Relaxed structures: Au(001) on TeO2(100) (paratellurite structure)

The metal film is strained to fit the substrate, and the learned potential PET-MAD placed it. DFT then relaxed the substrate's upper half and the film's two nearest planes, with the rest of the film rigid.

The substrate's slab alone (48 O and 24 Te atoms), relaxed in r2SCAN+rVV10:
72
Lattice="4.7876 7.63 0 -9.5752 7.63 0 0 0 28.8535" pbc="T T F"
Te -2.52 5.615 5.5
Te 2.268 5.615 5.5
Te -2.52 13.245 5.5
O -3.99 4.493 5.656
O 0.797 4.493 5.656
O -3.99 12.123 5.656
O -7.94 7.189 6.24
O -3.152 7.189 6.24
O 1.636 7.189 6.24
O -0.763 2.267 6.436
O -5.55 9.897 6.436
O -0.763 9.897 6.436
O -6.291 5.097 7.035
O -1.504 5.097 7.035
O -6.291 12.727 7.035
Te -0.168 3.647 7.432
Te -4.956 11.277 7.432
Te -0.168 11.277 7.432
Te -9.478 7.7 7.74
Te -4.69 7.699 7.74
Te 0.097 7.699 7.74
O -8.327 9.084 8.291
O -3.539 9.084 8.291
O 1.249 9.084 8.291
O -4.062 6.246 8.774
O 0.726 6.246 8.774
O -4.062 13.876 8.774
O -1.657 3.333 8.88
O -6.445 10.963 8.88
O -1.657 10.963 8.88
O -5.94 8.119 9.389
O -1.153 8.119 9.389
O 3.635 8.119 9.389
Te -2.279 1.908 9.929
Te -7.066 9.537 9.929
Te -2.279 9.537 9.929
Te -2.54 5.708 10.106
Te 2.249 5.703 10.102
Te -2.538 13.338 10.099
O -3.697 4.317 10.67
O 1.086 4.315 10.661
O -3.702 11.949 10.659
O -7.925 7.147 11.153
O -3.14 7.147 11.159
O 1.648 7.142 11.155
O -0.744 2.424 11.306
O -5.529 10.051 11.304
O -0.744 10.053 11.299
O -6.086 5.256 11.763
O -1.294 5.259 11.771
O -6.092 12.878 11.773
Te -0.126 3.898 12.33
Te -4.909 11.527 12.325
Te -0.129 11.528 12.329
Te -4.64 7.451 12.599
Te 0.159 7.462 12.594
Te -4.632 15.093 12.593
O -8.077 8.902 12.998
O -3.298 8.878 13.025
O 1.512 8.894 12.994
O -4.064 6.046 13.575
O 0.732 6.075 13.593
O -4.052 13.703 13.586
O -1.665 3.376 13.815
O -6.433 10.983 13.836
O -1.696 11.01 13.798
O -0.797 0.685 14.372
O -5.606 8.272 14.38
O -0.789 8.336 14.373
Te -7.072 9.399 14.544
Te -2.282 9.422 14.544
Te 2.506 9.416 14.535

The strained film alone (52 Au atoms), relaxed in r2SCAN+rVV10:
52
Lattice="4.7876 7.63 0 -9.5752 7.63 0 0 0 28.8535" pbc="T T F"
Au -0.422 0.404 17.14
Au -2.298 2.806 17.149
Au -0.088 4.561 17.141
Au -4.123 5.126 17.13
Au 2.132 6.306 17.143
Au -1.921 6.892 17.143
Au -5.946 7.443 17.137
Au 0.287 8.655 17.147
Au -3.767 9.238 17.147
Au -1.545 10.999 17.141
Au -5.606 11.594 17.146
Au -3.378 13.329 17.134
Au -7.834 9.854 17.151
Au -0.269 2.489 19.173
Au 1.943 4.258 19.179
Au -2.106 4.844 19.181
Au -6.155 5.42 19.179
Au 0.107 6.605 19.176
Au -3.944 7.186 19.177
Au -7.986 7.771 19.163
Au 2.321 8.36 19.164
Au -1.738 8.949 19.176
Au -5.792 9.533 19.168
Au 0.472 10.707 19.178
Au -3.58 11.292 19.175
Au -5.413 13.642 19.18
Au -0.447 0.438 21.233
Au -2.289 2.786 21.233
Au -0.079 4.547 21.233
Au -4.13 5.134 21.233
Au 2.13 6.307 21.233
Au -1.921 6.894 21.233
Au -5.972 7.481 21.233
Au 0.289 8.655 21.233
Au -3.762 9.242 21.233
Au -7.813 9.829 21.233
Au -1.552 11.003 21.233
Au -5.603 11.59 21.233
Au -3.394 13.351 21.233
Au -0.263 2.493 23.283
Au 1.946 4.253 23.283
Au -2.105 4.84 23.283
Au -6.156 5.427 23.283
Au 0.105 6.601 23.283
Au -3.946 7.188 23.283
Au -7.997 7.775 23.283
Au 2.315 8.362 23.283
Au -1.736 8.949 23.283
Au -5.788 9.536 23.283
Au 0.473 10.709 23.283
Au -3.578 11.296 23.283
Au -5.419 13.644 23.283

The substrate's slab alone (48 O and 24 Te atoms), relaxed in r2SCAN+rVV10:
72
Lattice="4.7876 7.63 0 -9.5752 7.63 0 0 0 28.8535" pbc="T T F"
Te -2.52 5.615 5.5
Te 2.268 5.615 5.5
Te -2.52 13.245 5.5
O -3.99 4.493 5.656
O 0.797 4.493 5.656
O -3.99 12.123 5.656
O -7.94 7.189 6.24
O -3.152 7.189 6.24
O 1.636 7.189 6.24
O -0.763 2.267 6.436
O -5.55 9.897 6.436
O -0.763 9.897 6.436
O -6.291 5.097 7.035
O -1.504 5.097 7.035
O -6.291 12.727 7.035
Te -0.168 3.647 7.432
Te -4.956 11.277 7.432
Te -0.168 11.277 7.432
Te -9.478 7.7 7.74
Te -4.69 7.699 7.74
Te 0.097 7.699 7.74
O -8.327 9.084 8.291
O -3.539 9.084 8.291
O 1.249 9.084 8.291
O -4.062 6.246 8.774
O 0.726 6.246 8.774
O -4.062 13.876 8.774
O -1.657 3.333 8.88
O -6.445 10.963 8.88
O -1.657 10.963 8.88
O -5.94 8.119 9.389
O -1.153 8.119 9.389
O 3.635 8.119 9.389
Te -2.279 1.908 9.929
Te -7.066 9.537 9.929
Te -2.279 9.537 9.929
Te -2.542 5.705 10.098
Te 2.246 5.705 10.098
Te -2.542 13.335 10.098
O -3.726 4.333 10.658
O 1.061 4.333 10.658
O -3.726 11.963 10.658
O -7.917 7.153 11.144
O -3.13 7.153 11.144
O 1.658 7.153 11.144
O -0.753 2.427 11.313
O -5.54 10.057 11.313
O -0.753 10.057 11.313
O -6.117 5.248 11.778
O -1.33 5.248 11.778
O -6.117 12.878 11.778
Te -0.131 3.91 12.329
Te -4.919 11.54 12.329
Te -0.131 11.54 12.329
Te -4.622 7.468 12.583
Te 0.165 7.468 12.583
Te -4.622 15.098 12.583
O -8.05 8.884 12.997
O -3.262 8.884 12.997
O 1.526 8.883 12.997
O -4.063 6.053 13.555
O 0.724 6.053 13.555
O -4.063 13.683 13.555
O -1.666 3.372 13.848
O -6.454 11.002 13.848
O -1.666 11.002 13.848
O -0.773 0.683 14.364
O -5.561 8.312 14.364
O -0.773 8.312 14.364
Te -7.057 9.4 14.545
Te -2.27 9.4 14.545
Te 2.518 9.4 14.545

The strained film alone (52 Au atoms), relaxed in r2SCAN+rVV10:
52
Lattice="4.7876 7.63 0 -9.5752 7.63 0 0 0 28.8535" pbc="T T F"
Au -0.729 0.702 16.716
Au 1.482 2.464 16.713
Au -2.567 3.036 16.732
Au -0.361 4.803 16.737
Au -4.41 5.396 16.743
Au 1.854 6.561 16.734
Au -2.204 7.157 16.737
Au -6.255 7.753 16.721
Au 0.005 8.911 16.74
Au -4.044 9.512 16.722
Au -1.84 11.276 16.733
Au -5.882 11.854 16.718
Au -3.678 13.626 16.722
Au -8.277 8.048 18.75
Au -6.064 9.798 18.75
Au -0.539 2.742 18.754
Au 1.672 4.503 18.754
Au -2.384 5.089 18.758
Au -6.435 5.697 18.753
Au 3.878 6.279 18.752
Au -0.174 6.851 18.758
Au -4.226 7.459 18.754
Au 2.035 8.616 18.755
Au -2.02 9.218 18.755
Au 0.193 10.962 18.755
Au -3.862 11.572 18.752
Au -0.724 0.67 20.804
Au 1.486 2.431 20.804
Au -2.565 3.018 20.804
Au -0.355 4.778 20.804
Au -4.407 5.365 20.804
Au 1.854 6.539 20.804
Au -2.197 7.126 20.804
Au -6.248 7.713 20.804
Au 0.013 8.887 20.804
Au -4.038 9.474 20.804
Au -1.829 11.235 20.804
Au -5.88 11.822 20.804
Au -3.67 13.582 20.804
Au -0.54 2.724 22.854
Au 1.67 4.485 22.854
Au -2.381 5.072 22.854
Au -6.432 5.659 22.854
Au 3.88 6.246 22.854
Au -0.171 6.833 22.854
Au -4.222 7.42 22.854
Au -8.273 8.007 22.854
Au 2.038 8.594 22.854
Au -2.013 9.18 22.854
Au -6.064 9.767 22.854
Au 0.197 10.941 22.854
Au -3.854 11.528 22.854
